Relaxed crystal structures

CaSiO3 (Pm-3m), relaxed in HSE06:
{"group": "Pm-3m", "cell": {"a": 3.568}, "sites": [["Ca", "1b", 0.5, 0.5, 0.5], ["Si", "1a", 0, 0, 0], ["O", "3d", 0.5, 0, 0]]}

CaGaAlO4 (P1), relaxed in HSE06:
{"group": "P1", "cell": {"a": 5.09, "b": 5.148, "c": 8.26, "alpha": 84.83, "beta": 89.37, "gamma": 119.24}, "sites": [["Ca", "1a", 0.96, 0.98, 0.25], ["Ca", "1a", 0.953, -0.0349, 0.7371], ["Al", "1a", 0.2952, 0.6437, 0.0512], ["Ga", "1a", 0.3475, 0.6433, 0.4466], ["Al", "1a", 0.6896, 0.3185, 0.5548], ["Ga", "1a", 0.63, 0.3151, 0.95], ["O", "1a", 0.4592, 0.634, 0.2357], ["O", "1a", 0.8073, 0.3231, 0.7534], ["O", "1a", 0.263, -0.0301, 0.0041], ["O", "1a", -0.0762, 0.3437, 0.0854], ["O", "1a", 0.5501, 0.6275, 0.9128], ["O", "1a", 0.6753, -0.0074, 0.4958], ["O", "1a", -0.0097, 0.6464, 0.4519], ["O", "1a", 0.3444, 0.3136, 0.5543]]}

CaGeSiO5 (C2/c), relaxed in HSE06:
{"group": "C2/c", "cell": {"a": 6.501, "b": 8.594, "c": 6.785, "beta": 113.74}, "sites": [["Ca", "4e", 0, 0.3315, 0.25], ["Si", "4e", 0, 0.684, 0.25], ["Ge", "4a", 0, 0, 0], ["O", "4e", 0, 0.0704, 0.25], ["O", "8f", 0.0996, 0.2065, 0.6115], ["O", "8f", 0.1893, 0.4336, 0.9126]]}

CaGaAlO4 (Imma), relaxed in HSE06:
{"group": "Imma", "cell": {"a": 6.121, "b": 5.967, "c": 8.587}, "sites": [["Ca", "4e", 0, 0.25, 0.122], ["Al", "4b", 0, 0, 0.5], ["Ga", "4d", 0.25, 0.25, 0.75], ["O", "8h", 0, 0.967, 0.2744], ["O", "8i", 0.294, 0.25, 0.9847]]}

CaAl2O4 (Fd-3m), relaxed in HSE06:
{"group": "Fd-3m", "origin": 2, "cell": {"a": 8.437}, "sites": [["Ca", "8a", 0.125, 0.125, 0.125], ["Al", "16d", 0.5, 0.5, 0.5], ["O", "32e", 0.2704, 0.2704, 0.2704]]}
